Relaxed point defects in YSc5N6 (C2/m)

Each is one defect in a periodic cell, named by the atoms that it adds and removes. Nearby atoms may have rearranged, and its site needn't be the most stable one. Unless it was free, the lattice is the bulk crystal's, which may come from another functional.

Nb in place of one Sc atom (N36NbSc29Y6, charge +2), loosely relaxed in HSE06:
72
Lattice="-8.4003 -4.8507 0.0001 -8.4003 4.8507 0.0001 3.7282 0 -10.5496" pbc="T T T"
Sc -4.671 1.612 -10.546
N -6.473 -1.722 -9.152
N -0.915 -1.659 -9.206
N -9.396 -0.004 -9.204
N -3.798 -0.002 -9.21
N -6.512 1.662 -9.209
N -0.905 1.662 -9.207
N -3.714 3.191 -9.21
N -3.825 -3.19 -9.142
N 1.868 0.088 -9.14
Nb -5.604 -3.19 -7.92
Sc -8.425 -1.631 -7.911
Sc -2.784 -1.627 -7.918
Sc -11.204 -0.006 -7.913
Sc -5.606 0.035 -7.914
Sc -0.009 -0.006 -7.92
Sc -8.409 1.637 -7.915
Sc -2.803 1.637 -7.92
Sc -5.607 3.214 -7.915
N -7.401 -3.19 -6.686
N -4.735 -1.72 -6.681
N -13.073 0.078 -6.682
N -10.297 -1.661 -6.623
N -7.418 -0.002 -6.622
N -1.818 -0.006 -6.63
N -10.31 1.661 -6.626
N -4.703 1.662 -6.622
N -7.495 3.192 -6.625
Sc -6.548 -1.603 -5.255
Sc -0.935 -1.616 -5.28
Y -9.338 0.003 -5.278
Y -3.738 -0.002 -5.276
Sc -12.129 1.606 -5.253
Sc -6.546 1.613 -5.286
Sc -0.961 1.608 -5.253
Sc -3.73 3.217 -5.26
Y -6.542 4.845 -5.271
N -8.371 -1.679 -3.959
N -2.781 1.659 -3.961
N -5.576 -3.19 -3.934
N -2.79 -1.669 -3.947
N -11.272 0 -3.947
N -5.654 -0.015 -3.939
N -0.061 0.004 -3.945
N -8.38 1.66 -3.927
N -5.57 3.191 -3.939
Sc -7.469 -3.219 -2.644
Sc -10.268 -1.639 -2.632
Sc -4.675 -1.641 -2.648
Sc -13.073 -0.01 -2.647
Sc -7.471 0.007 -2.639
Sc -1.868 -0.008 -2.641
Sc -10.262 1.629 -2.645
Sc -4.679 1.635 -2.642
Sc -7.47 3.204 -2.643
N -6.563 1.658 -1.354
N -9.367 -3.187 -1.345
N -12.148 -1.671 -1.338
N -6.568 -1.675 -1.328
N -14.879 0.008 -1.334
N -9.287 -0.016 -1.347
N -3.668 -0.004 -1.332
N -12.162 1.662 -1.317
N -9.374 3.19 -1.342
Sc -8.388 -1.607 -0.025
Y -11.202 -0.006 -0.002
Y -5.603 -0.001 -0.004
Sc -13.984 1.604 -0.03
Sc -2.815 1.601 -0.034
Sc -11.209 3.213 -0.031
Sc -5.603 3.232 -0.002
Y -8.397 4.835 -0.025

Nb in place of one Sc atom (N36NbSc29Y6, charge +1, atomic moments summing to 0.7 μB), loosely relaxed in HSE06:
72
Lattice="-8.4003 -4.8507 0.0001 -8.4003 4.8507 0.0001 3.7282 0 -10.5496" pbc="T T T"
Sc -4.677 1.611 -10.547
N -6.481 -1.708 -9.163
N -0.918 -1.664 -9.209
N -9.398 0 -9.208
N -3.793 -0.004 -9.208
N 1.852 0.073 -9.151
N -6.512 1.662 -9.21
N -0.908 1.66 -9.205
N -3.711 3.191 -9.209
N -3.824 -3.189 -9.137
Nb -5.602 -3.193 -7.926
Sc -8.424 -1.629 -7.916
Sc -2.784 -1.623 -7.912
Sc -11.202 -0.007 -7.911
Sc -5.603 0.028 -7.915
Sc -0.016 -0.01 -7.921
Sc -8.404 1.637 -7.916
Sc -2.807 1.635 -7.918
Sc -5.609 3.213 -7.916
N -7.394 -3.193 -6.693
N -4.731 -1.712 -6.672
N -13.066 0.066 -6.675
N -10.297 -1.663 -6.624
N -7.419 -0.004 -6.625
N -1.817 -0.001 -6.623
N -10.306 1.661 -6.625
N -4.702 1.665 -6.62
N -7.498 3.193 -6.625
Sc -0.939 -1.613 -5.278
Y -9.342 -0.002 -5.281
Y -3.745 -0.006 -5.278
Sc -12.133 1.608 -5.262
Sc -6.539 1.612 -5.287
Sc -0.962 1.613 -5.252
Sc -3.735 3.222 -5.264
Y -6.54 4.839 -5.262
Sc -6.547 -1.6 -5.249
N -8.371 -1.677 -3.954
N -2.776 1.657 -3.958
N -5.578 -3.191 -3.937
N -2.784 -1.67 -3.941
N -11.265 0.003 -3.937
N -5.657 -0.012 -3.94
N -0.063 0.007 -3.942
N -8.382 1.66 -3.93
N -5.57 3.189 -3.937
Sc -7.469 -3.217 -2.643
Sc -10.275 -1.638 -2.633
Sc -4.669 -1.638 -2.649
Sc -13.068 -0.011 -2.646
Sc -7.469 0.009 -2.638
Sc -1.875 -0.009 -2.642
Sc -10.267 1.63 -2.645
Sc -4.671 1.632 -2.637
Sc -7.47 3.202 -2.647
N -6.562 1.659 -1.353
N -9.368 -3.187 -1.342
N -12.154 -1.669 -1.346
N -6.565 -1.674 -1.331
N -14.881 0.006 -1.336
N -9.285 -0.016 -1.348
N -3.675 -0.004 -1.339
N -12.169 1.664 -1.323
N -9.369 3.19 -1.339
Sc -13.998 -1.617 0
Sc -8.392 -1.605 -0.029
Y -11.198 -0.005 -0.002
Y -5.599 0 -0.005
Sc -13.98 1.604 -0.035
Sc -2.812 1.604 -0.024
Sc -11.201 3.213 -0.026
Y -8.401 4.836 -0.024

W in place of one Sc atom (N36Sc29WY6, charge +3), loosely relaxed in r2SCAN:
72
Lattice="-8.4003 -4.8507 0.0001 -8.4003 4.8507 0.0001 3.7282 0 -10.5496" pbc="T T T"
Y -7.472 -0.015 -10.543
N -0.911 -1.658 -9.204
N -9.399 -0.002 -9.202
N -3.803 -0.002 -9.206
N -6.508 1.663 -9.211
N -0.899 1.659 -9.201
N -3.715 3.191 -9.205
N -3.893 -3.188 -9.101
N -6.444 -1.76 -9.118
N 1.903 0.152 -9.089
W -5.604 -3.185 -7.923
Sc -8.427 -1.63 -7.914
Sc -2.78 -1.626 -7.922
Sc -11.204 -0.005 -7.911
Sc -5.606 0.044 -7.912
Sc -0.013 -0.007 -7.92
Sc -8.409 1.639 -7.92
Sc -2.799 1.64 -7.911
Sc -5.607 3.213 -7.917
N -7.34 -3.183 -6.727
N -4.761 -1.755 -6.714
N -13.104 0.131 -6.727
N -10.297 -1.659 -6.624
N -7.414 -0.006 -6.626
N -1.818 -0.01 -6.634
N -10.316 1.66 -6.634
N -4.706 1.665 -6.624
N -7.492 3.193 -6.628
Sc -0.935 -1.613 -5.278
Y -9.34 0.002 -5.278
Y -3.745 -0.011 -5.281
Y 1.854 -0.003 -5.275
Sc -12.123 1.608 -5.253
Sc -6.545 1.616 -5.282
Sc -6.552 -1.6 -5.246
Sc -0.969 1.606 -5.241
Sc -3.725 3.205 -5.248
N -8.371 -1.687 -3.968
N -2.782 1.654 -3.976
N -5.572 -3.194 -3.937
N -2.797 -1.671 -3.948
N -11.282 0.001 -3.948
N -5.651 -0.02 -3.933
N -0.063 0.007 -3.945
N -8.382 1.659 -3.922
N -5.563 3.198 -3.936
Sc -4.678 -1.647 -2.654
Sc -7.47 -3.216 -2.644
Sc -10.267 -1.644 -2.631
Sc -13.071 -0.013 -2.646
Sc -7.471 0.008 -2.635
Sc -1.867 -0.011 -2.641
Sc -10.264 1.629 -2.647
Sc -4.678 1.637 -2.639
Sc -7.469 3.202 -2.645
N -9.294 -0.024 -1.353
N -6.559 1.657 -1.359
N -9.373 -3.185 -1.339
N -12.139 -1.674 -1.336
N -6.566 -1.682 -1.323
N -14.877 0.013 -1.33
N -3.659 -0.007 -1.329
N -12.162 1.662 -1.301
N -9.381 3.195 -1.343
Sc -8.381 -1.602 -0.034
Y -5.603 -0.005 -0.005
Sc -13.976 1.602 -0.043
Sc -8.399 1.615 -0.002
Sc -2.821 1.6 -0.039
Sc -11.211 3.199 -0.045
Sc -5.602 3.235 0
Y -8.398 4.831 -0.026

W in place of one Sc atom (N36Sc29WY6, charge +3), loosely relaxed in HSE06:
72
Lattice="-8.4003 -4.8507 0.0001 -8.4003 4.8507 0.0001 3.7282 0 -10.5496" pbc="T T T"
Sc -4.669 1.613 -10.545
N -0.914 -1.658 -9.205
N -9.399 -0.004 -9.203
N -3.802 -0.008 -9.208
N -6.51 1.665 -9.211
N -0.894 1.661 -9.201
N -3.717 3.196 -9.206
N -3.898 -3.185 -9.094
N -6.443 -1.764 -9.111
N 1.91 0.159 -9.085
W -5.603 -3.186 -7.929
Sc -8.427 -1.63 -7.908
Sc -2.78 -1.623 -7.919
Sc -11.208 -0.005 -7.91
Sc -5.605 0.045 -7.911
Sc -0.009 -0.005 -7.921
Sc -8.41 1.638 -7.918
Sc -2.801 1.638 -7.917
Sc -5.605 3.216 -7.914
N -7.331 -3.185 -6.732
N -4.764 -1.763 -6.72
N -13.11 0.142 -6.729
N -10.299 -1.66 -6.623
N -7.415 -0.008 -6.625
N -1.816 -0.007 -6.632
N -10.32 1.66 -6.632
N -4.703 1.665 -6.621
N -7.491 3.197 -6.629
Sc -6.552 -1.602 -5.252
Sc -0.933 -1.614 -5.28
Y -9.339 0.004 -5.279
Y -3.74 -0.006 -5.275
Y 1.858 0 -5.278
Sc -12.127 1.605 -5.251
Sc -6.548 1.614 -5.287
Sc -0.975 1.606 -5.235
Sc -3.724 3.202 -5.243
N -8.37 -1.686 -3.969
N -2.796 -1.671 -3.952
N -11.28 -0.002 -3.953
N -2.783 1.655 -3.969
N -5.574 -3.191 -3.938
N -5.652 -0.023 -3.941
N -0.062 0.007 -3.95
N -8.381 1.66 -3.925
N -5.567 3.196 -3.942
Sc -4.677 -1.643 -2.656
Sc -13.073 -0.015 -2.651
Sc -10.258 1.625 -2.65
Sc -7.47 -3.22 -2.646
Sc -10.267 -1.64 -2.625
Sc -7.47 0.012 -2.638
Sc -1.868 -0.013 -2.637
Sc -4.683 1.633 -2.64
Sc -7.47 3.203 -2.645
N -6.562 1.658 -1.356
N -9.369 -3.186 -1.338
N -12.141 -1.675 -1.333
N -6.569 -1.682 -1.32
N -14.88 0.013 -1.325
N -9.29 -0.023 -1.345
N -3.661 -0.005 -1.322
N -12.158 1.659 -1.309
N -9.379 3.194 -1.335
Sc -13.967 1.6 -0.05
Sc -11.217 3.194 -0.051
Sc -8.384 -1.605 -0.032
Y -11.201 -0.011 -0.001
Y -5.603 -0.002 -0.004
Sc -2.818 1.599 -0.04
Sc -5.603 3.233 0
Y -8.399 4.836 -0.022

W in place of one Sc atom (N36Sc29WY6, charge +2, atomic moments summing to 0.7 μB), loosely relaxed in HSE06:
72
Lattice="-8.4003 -4.8507 0.0001 -8.4003 4.8507 0.0001 3.7282 0 -10.5496" pbc="T T T"
Y -7.463 -0.014 -10.545
Sc -4.676 1.613 -10.544
N -0.919 -1.661 -9.209
N -9.4 -0.001 -9.207
N -3.795 -0.01 -9.204
N -6.513 1.669 -9.214
N -0.898 1.66 -9.201
N -3.714 3.196 -9.206
N -3.918 -3.185 -9.072
N -6.464 -1.736 -9.135
N 1.886 0.123 -9.115
W -5.603 -3.188 -7.929
Sc -8.42 -1.628 -7.911
Sc -2.785 -1.622 -7.912
Sc -11.211 -0.009 -7.909
Sc -5.603 0.023 -7.914
Sc -0.006 -0.008 -7.924
Sc -8.405 1.64 -7.919
Sc -2.807 1.637 -7.918
Sc -5.607 3.223 -7.914
N -7.31 -3.19 -6.75
N -4.748 -1.737 -6.698
N -13.089 0.109 -6.706
N -10.298 -1.663 -6.622
N -7.418 -0.007 -6.63
N -1.812 0 -6.625
N -10.317 1.658 -6.629
N -4.701 1.67 -6.616
N -7.496 3.197 -6.629
Sc -6.548 -1.6 -5.254
Sc -0.938 -1.614 -5.279
Y -9.339 -0.002 -5.28
Y -3.748 -0.014 -5.283
Sc -12.142 1.607 -5.271
Sc -6.54 1.614 -5.287
Sc -3.734 3.21 -5.253
Y -6.538 4.847 -5.273
Sc -0.983 1.609 -5.234
N -8.37 -1.687 -3.965
N -2.779 1.654 -3.964
N -5.579 -3.189 -3.941
N -2.786 -1.672 -3.94
N -11.266 0.001 -3.937
N -5.655 -0.021 -3.947
N -0.062 0.01 -3.949
N -8.384 1.659 -3.926
N -5.569 3.196 -3.943
Sc -4.668 -1.641 -2.652
Sc -13.065 -0.014 -2.651
Sc -7.469 -3.221 -2.645
Sc -10.276 -1.639 -2.627
Sc -7.469 0.01 -2.639
Sc -1.876 -0.012 -2.641
Sc -10.266 1.628 -2.65
Sc -4.675 1.632 -2.635
Sc -7.47 3.201 -2.646
N -6.563 1.657 -1.357
N -9.366 -3.187 -1.336
N -12.152 -1.671 -1.346
N -6.568 -1.683 -1.321
N -14.879 0.014 -1.328
N -9.285 -0.022 -1.343
N -3.671 -0.002 -1.339
N -12.165 1.66 -1.314
N -9.374 3.195 -1.33
Sc -13.959 1.601 -0.052
Sc -8.395 -1.604 -0.032
Y -5.599 0 -0.006
Sc -2.803 1.603 -0.017
Sc -11.206 3.202 -0.041
Sc -5.601 3.234 0
Y -8.4 4.839 -0.021

Ti in place of one Sc atom (N36Sc29TiY6, charge +1), relaxed in r2SCAN:
72
Lattice="-8.4003 -4.8507 0.0001 -8.4003 4.8507 0.0001 3.7282 0 -10.5496" pbc="T T T"
Sc -10.274 -1.615 -10.548
Y -7.472 -0.011 -10.547
Y 3.722 0.002 -10.548
N -0.916 -1.666 -9.211
N -9.396 -0.001 -9.206
N -3.797 -0.001 -9.208
N 1.84 0.056 -9.162
N -6.512 1.657 -9.211
N -0.907 1.662 -9.207
N -3.714 3.191 -9.21
N -3.807 -3.183 -9.149
N -6.468 -1.727 -9.147
Ti -5.606 -3.147 -7.924
Sc -8.411 -1.64 -7.908
Sc -2.8 -1.636 -7.92
Sc -11.223 0.005 -7.91
Sc -5.606 0.024 -7.914
Sc 0.007 0.006 -7.92
Sc -8.409 1.639 -7.916
Sc -2.803 1.637 -7.917
Sc -5.606 3.236 -7.916
N -7.413 -3.184 -6.684
N -4.739 -1.726 -6.686
N -13.047 0.047 -6.662
N -10.295 -1.666 -6.622
N -7.418 -0.002 -6.626
N -1.819 -0.002 -6.627
N -10.308 1.662 -6.626
N -4.702 1.659 -6.622
N -7.495 3.193 -6.624
Y -6.534 -4.844 -5.29
Sc -6.547 -1.617 -5.276
Sc -0.936 -1.613 -5.283
Y -9.339 0 -5.279
Y -3.743 -0.009 -5.282
Sc -12.141 1.601 -5.279
Sc -6.542 1.615 -5.282
Sc -0.953 1.61 -5.264
Sc -3.736 3.227 -5.272
N -8.373 -1.676 -3.952
N -2.778 1.654 -3.958
N -5.576 -3.19 -3.935
N -2.787 -1.669 -3.943
N -11.269 -0.002 -3.94
N -5.656 -0.014 -3.937
N -0.06 0.003 -3.94
N -8.38 1.659 -3.93
N -5.571 3.19 -3.938
Sc -7.469 -3.219 -2.644
Sc -10.27 -1.642 -2.633
Sc -4.672 -1.642 -2.647
Sc -13.072 -0.007 -2.644
Sc -7.471 0.003 -2.638
Sc -1.87 -0.008 -2.64
Sc -10.267 1.633 -2.642
Sc -4.673 1.635 -2.642
Sc -7.471 3.211 -2.643
N -6.562 1.659 -1.354
N -9.368 -3.189 -1.347
N -12.151 -1.671 -1.342
N -6.565 -1.674 -1.334
N -14.882 0.003 -1.34
N -9.287 -0.014 -1.348
N -3.672 -0.005 -1.339
N -12.162 1.657 -1.325
N -9.37 3.192 -1.344
Sc -8.393 -1.619 -0.004
Y -5.602 -0.002 -0.004
Sc -13.989 1.606 -0.018
Sc -8.401 1.615 0
Sc -2.802 1.599 -0.008
Sc -11.204 3.225 -0.014

Ti in place of one Sc atom (N36Sc29TiY6, charge +1), loosely relaxed in HSE06:
72
Lattice="-8.4003 -4.8507 0.0001 -8.4003 4.8507 0.0001 3.7282 0 -10.5496" pbc="T T T"
Sc -4.673 1.614 -10.547
N -0.917 -1.667 -9.212
N -9.393 -0.001 -9.215
N -3.794 0 -9.21
N 1.842 0.055 -9.165
N -6.512 1.659 -9.211
N -0.908 1.665 -9.208
N -3.715 3.19 -9.208
N -3.812 -3.179 -9.148
N -6.465 -1.733 -9.144
Ti -5.606 -3.145 -7.925
Sc -8.413 -1.636 -7.906
Sc -2.801 -1.634 -7.918
Sc -11.221 0.008 -7.912
Sc -5.606 0.026 -7.916
Sc 0.008 0.009 -7.922
Sc -8.409 1.635 -7.92
Sc -2.802 1.635 -7.917
Sc -5.608 3.238 -7.911
N -7.409 -3.182 -6.684
N -4.746 -1.732 -6.69
N -13.046 0.049 -6.662
N -10.296 -1.667 -6.619
N -7.418 0.001 -6.624
N -1.818 -0.002 -6.623
N -10.306 1.663 -6.625
N -4.699 1.656 -6.62
N -7.5 3.191 -6.624
Y -6.531 -4.848 -5.291
Sc -6.55 -1.612 -5.274
Sc -0.938 -1.612 -5.281
Y -9.339 0.001 -5.28
Y -3.74 -0.007 -5.279
Sc -12.139 1.598 -5.28
Sc -6.541 1.615 -5.283
Sc -0.958 1.608 -5.26
Sc -3.738 3.226 -5.269
N -8.376 -1.677 -3.952
N -2.781 1.654 -3.953
N -5.577 -3.189 -3.938
N -2.79 -1.668 -3.943
N -11.267 -0.004 -3.945
N -5.652 -0.012 -3.94
N -0.058 0.003 -3.944
N -8.378 1.661 -3.93
N -5.572 3.187 -3.937
Sc -7.47 -3.222 -2.645
Sc -10.271 -1.639 -2.629
Sc -4.674 -1.641 -2.647
Sc -13.072 -0.009 -2.648
Sc -7.469 0.002 -2.641
Sc -1.866 -0.008 -2.639
Sc -10.267 1.629 -2.648
Sc -4.674 1.633 -2.638
Sc -7.471 3.215 -2.64
N -6.564 1.658 -1.352
N -9.367 -3.188 -1.343
N -12.151 -1.67 -1.337
N -6.566 -1.674 -1.333
N -14.881 0.006 -1.337
N -9.286 -0.012 -1.347
N -3.672 -0.006 -1.337
N -12.161 1.656 -1.328
N -9.372 3.187 -1.344
Sc -8.392 -1.614 -0.005
Y -11.198 -0.007 -0.001
Y -5.6 -0.001 -0.004
Y -0.006 -0.001 0.001
Sc -13.986 1.607 -0.022
Sc -2.803 1.594 -0.007
Sc -11.205 3.223 -0.017
Sc -5.606 3.237 0.001

Ti in place of one Sc atom (N36Sc29TiY6, atomic moments summing to 0.6 μB), relaxed in HSE06:
72
Lattice="-8.4003 -4.8507 0.0001 -8.4003 4.8507 0.0001 3.7282 0 -10.5496" pbc="T T T"
Sc -10.271 -1.615 -10.548
Y -7.472 -0.012 -10.544
Y 3.718 0.004 -10.548
Sc -4.675 1.615 -10.548
N -0.917 -1.667 -9.214
N -9.398 -0.001 -9.208
N -3.796 -0.001 -9.208
N 1.836 0.055 -9.17
N -6.512 1.659 -9.211
N -0.906 1.659 -9.208
N -3.713 3.194 -9.212
N -3.813 -3.184 -9.142
N -6.468 -1.721 -9.148
Ti -5.603 -3.146 -7.924
Sc -8.41 -1.64 -7.909
Sc -2.802 -1.634 -7.921
Sc -11.226 0.005 -7.907
Sc -5.605 0.019 -7.912
Sc 0.01 0.006 -7.921
Sc -8.406 1.638 -7.916
Sc -2.805 1.636 -7.919
Sc -5.607 3.239 -7.918
N -7.406 -3.185 -6.689
N -4.738 -1.723 -6.686
N -13.047 0.046 -6.656
N -10.293 -1.666 -6.621
N -7.421 -0.004 -6.623
N -1.819 -0.002 -6.624
N -10.308 1.662 -6.625
N -4.701 1.664 -6.621
N -7.495 3.195 -6.626
Y -6.534 -4.843 -5.289
Sc -6.543 -1.618 -5.275
Sc -0.935 -1.613 -5.283
Y -9.343 0 -5.279
Y -3.747 -0.009 -5.284
Sc -12.145 1.598 -5.282
Sc -6.54 1.615 -5.285
Sc -0.956 1.61 -5.263
Sc -3.737 3.228 -5.273
N -8.373 -1.675 -3.953
N -2.775 1.652 -3.955
N -5.577 -3.193 -3.934
N -2.784 -1.668 -3.943
N -11.264 -0.001 -3.936
N -5.658 -0.011 -3.941
N -0.06 0.005 -3.941
N -8.379 1.658 -3.931
N -5.572 3.191 -3.941
Sc -7.468 -3.22 -2.644
Sc -10.273 -1.64 -2.631
Sc -4.669 -1.64 -2.649
Sc -13.07 -0.01 -2.643
Sc -7.472 0.001 -2.637
Sc -1.874 -0.01 -2.639
Sc -10.268 1.632 -2.645
Sc -4.671 1.634 -2.64
Sc -7.471 3.211 -2.644
N -6.563 1.659 -1.353
N -9.365 -3.191 -1.345
N -12.153 -1.669 -1.345
N -6.563 -1.674 -1.334
N -14.885 0.003 -1.338
N -9.287 -0.014 -1.343
N -3.679 -0.003 -1.339
N -12.165 1.658 -1.328
N -9.367 3.191 -1.34
Sc -8.394 -1.622 -0.005
Y -5.603 -0.001 -0.003
Sc -13.985 1.604 -0.02
Sc -2.796 1.598 -0.004
Sc -11.199 3.225 -0.013

S in place of one N atom (N35SSc30Y6, charge +1), loosely relaxed in r2SCAN:
72
Lattice="-8.4003 -4.8507 0.0001 -8.4003 4.8507 0.0001 3.7282 0 -10.5496" pbc="T T T"
Y -1.88 0.001 -10.531
Y -4.673 4.849 -10.534
N -3.699 -3.181 -9.228
N -0.909 -1.664 -9.215
N -6.522 -1.646 -9.229
N -9.361 0 -9.224
N -3.8 -0.003 -9.214
N 1.794 -0.001 -9.217
N -6.527 1.637 -9.224
N -0.911 1.659 -9.215
N -3.699 3.179 -9.225
Sc -5.681 -3.107 -7.992
Sc -11.054 -0.002 -8.029
Sc -5.684 3.1 -7.994
Sc -8.406 -1.645 -7.913
Sc -2.806 -1.644 -7.916
Sc -5.604 0.001 -7.905
Sc -0.009 -0.004 -7.917
Sc -8.406 1.642 -7.912
Sc -2.808 1.642 -7.914
N -7.503 -3.185 -6.617
N -10.269 -1.675 -6.628
N -4.7 -1.649 -6.625
S -13.01 -0.004 -6.639
N -7.421 -0.004 -6.627
N -1.819 -0.004 -6.618
N -4.703 1.646 -6.624
N -10.278 1.669 -6.624
N -7.495 3.185 -6.623
Sc -6.535 -1.612 -5.28
Sc -0.941 -1.62 -5.282
Y -9.344 -0.004 -5.279
Y -3.746 -0.004 -5.282
Sc -6.541 1.608 -5.278
Sc -0.946 1.616 -5.286
Y 1.733 -0.001 -5.178
Sc -3.69 -3.131 -5.147
Sc -3.682 3.131 -5.149
N -5.574 -3.19 -3.931
N -8.373 -1.666 -3.931
N -2.771 -1.655 -3.925
N -11.251 -0.001 -3.911
N -5.659 0.003 -3.92
N -0.093 -0.001 -3.905
N -2.78 1.647 -3.919
N -8.376 1.656 -3.934
N -5.571 3.178 -3.928
Sc -7.471 -0.005 -2.65
Sc -7.484 -3.2 -2.613
Sc -10.247 -1.64 -2.624
Sc -4.688 -1.624 -2.624
Sc -13.078 -0.001 -2.637
Sc -1.869 -0.001 -2.622
Sc -10.246 1.635 -2.618
Sc -4.688 1.622 -2.622
Sc -7.484 3.199 -2.621
N -14.884 -0.005 -1.355
N -9.279 -0.004 -1.353
N -3.692 -0.009 -1.353
N -9.363 -3.192 -1.345
N -12.161 -1.671 -1.345
N -6.555 -1.66 -1.348
N -12.165 1.671 -1.346
N -6.565 1.66 -1.342
N -9.359 3.187 -1.344
Sc -5.6 -3.227 -0.027
Sc -8.384 -1.609 -0.006
Sc -2.814 -1.611 -0.019
Y -11.204 -0.002 -0.024
Sc -8.392 1.602 -0.012
Sc -2.821 1.607 -0.018
Sc -5.594 3.218 -0.032

S in place of one N atom (N35SSc30Y6, charge +1), relaxed in HSE06:
72
Lattice="-8.4003 -4.8507 0.0001 -8.4003 4.8507 0.0001 3.7282 0 -10.5496" pbc="T T T"
Y -1.879 -0.001 -10.534
Y -4.676 4.849 -10.537
N -3.698 -3.179 -9.231
N -0.911 -1.663 -9.215
N -6.523 -1.647 -9.228
N -9.362 -0.001 -9.229
N -3.798 -0.004 -9.216
N 1.795 -0.003 -9.222
N -6.525 1.639 -9.223
N -0.911 1.659 -9.216
N -3.699 3.18 -9.225
Sc -5.681 -3.109 -7.994
Sc -11.051 0 -8.031
Sc -5.684 3.103 -7.992
Sc -8.408 -1.642 -7.911
Sc -2.808 -1.643 -7.911
Sc -5.605 -0.001 -7.906
Sc -0.007 -0.003 -7.919
Sc -8.407 1.639 -7.914
Sc -2.809 1.64 -7.914
N -7.502 -3.186 -6.618
N -10.272 -1.675 -6.626
N -4.703 -1.649 -6.622
S -13.006 -0.002 -6.64
N -7.421 -0.004 -6.622
N -1.817 -0.002 -6.614
N -4.703 1.643 -6.623
N -10.278 1.667 -6.623
N -7.497 3.183 -6.623
Sc -6.539 -1.614 -5.277
Sc -0.941 -1.622 -5.286
Y -9.344 -0.002 -5.277
Y -3.744 -0.003 -5.281
Sc -6.543 1.611 -5.274
Sc -0.944 1.618 -5.288
Y 1.742 -0.003 -5.181
Sc -3.689 -3.132 -5.147
Sc -3.687 3.132 -5.148
N -5.571 -3.19 -3.93
N -8.378 -1.666 -3.929
N -2.77 -1.655 -3.929
N -11.253 -0.003 -3.917
N -5.658 -0.001 -3.925
N -0.09 -0.004 -3.912
N -8.379 1.66 -3.931
N -2.776 1.65 -3.924
N -5.573 3.178 -3.926
Sc -7.47 -0.003 -2.65
Sc -7.483 -3.203 -2.615
Sc -10.252 -1.633 -2.619
Sc -4.687 -1.621 -2.618
Sc -13.077 -0.001 -2.635
Sc -1.87 0.001 -2.622
Sc -10.252 1.631 -2.62
Sc -4.686 1.618 -2.625
Sc -7.482 3.201 -2.616
N -9.28 -0.001 -1.352
N -9.361 -3.188 -1.347
N -12.163 -1.673 -1.342
N -6.558 -1.662 -1.348
N -14.885 -0.003 -1.349
N -3.691 -0.007 -1.347
N -12.164 1.667 -1.343
N -6.562 1.659 -1.342
N -9.359 3.183 -1.346
Sc -5.599 -3.223 -0.028
Sc -8.386 -1.604 -0.008
Sc -2.815 -1.612 -0.021
Y -11.202 -0.003 -0.024
Sc -8.39 1.6 -0.013
Sc -2.819 1.607 -0.018
Sc -5.596 3.217 -0.032

S in place of one N atom (N35SSc30Y6, atomic moments summing to 0.6 μB), relaxed in HSE06:
72
Lattice="-8.4003 -4.8507 0.0001 -8.4003 4.8507 0.0001 3.7282 0 -10.5496" pbc="T T T"
Y -1.877 -0.002 -10.535
Y -4.674 4.847 -10.537
N -3.699 -3.181 -9.229
N -0.91 -1.662 -9.212
N -6.523 -1.649 -9.226
N -9.363 -0.001 -9.226
N -3.795 -0.003 -9.215
N 1.796 -0.002 -9.221
N -6.526 1.641 -9.222
N -0.911 1.658 -9.215
N -3.7 3.18 -9.223
Sc -5.679 -3.111 -7.99
Sc -11.053 -0.001 -8.031
Sc -5.683 3.104 -7.99
Sc -8.409 -1.642 -7.91
Sc -2.809 -1.644 -7.912
Sc -5.603 0 -7.907
Sc -0.006 -0.003 -7.919
Sc -8.407 1.64 -7.912
Sc -2.809 1.642 -7.914
N -7.503 -3.187 -6.618
N -10.272 -1.673 -6.626
N -4.704 -1.647 -6.621
S -13.01 -0.003 -6.637
N -7.42 -0.004 -6.623
N -1.818 -0.002 -6.617
N -4.704 1.643 -6.624
N -10.279 1.666 -6.625
N -7.497 3.184 -6.622
Sc -6.54 -1.615 -5.277
Sc -0.945 -1.624 -5.285
Y -9.343 -0.001 -5.278
Y -3.743 -0.002 -5.284
Sc -6.542 1.61 -5.275
Sc -0.945 1.618 -5.288
Sc -3.69 -3.133 -5.151
Y 1.743 -0.001 -5.182
Sc -3.689 3.132 -5.152
N -5.57 -3.189 -3.931
N -8.378 -1.664 -3.93
N -2.772 -1.656 -3.927
N -11.249 -0.004 -3.915
N -5.657 -0.001 -3.926
N -0.086 -0.004 -3.914
N -8.377 1.659 -3.932
N -2.777 1.651 -3.922
N -5.573 3.179 -3.927
Sc -7.47 -0.004 -2.651
Sc -7.483 -3.203 -2.616
Sc -10.252 -1.634 -2.619
Sc -4.687 -1.622 -2.616
Sc -13.076 -0.001 -2.637
Sc -1.87 0 -2.628
Sc -10.251 1.63 -2.622
Sc -4.686 1.618 -2.624
Sc -7.483 3.2 -2.615
N -14.884 -0.003 -1.351
N -9.277 -0.001 -1.35
N -3.691 -0.005 -1.352
N -9.36 -3.192 -1.346
N -12.165 -1.671 -1.343
N -6.559 -1.662 -1.349
N -12.165 1.667 -1.344
N -6.563 1.658 -1.342
N -9.36 3.185 -1.345
Sc -5.599 -3.223 -0.027
Sc -8.388 -1.606 -0.008
Sc -2.817 -1.61 -0.02
Y -11.2 -0.004 -0.021
Sc -8.39 1.601 -0.014
Sc -2.818 1.607 -0.018
Sc -5.597 3.217 -0.031
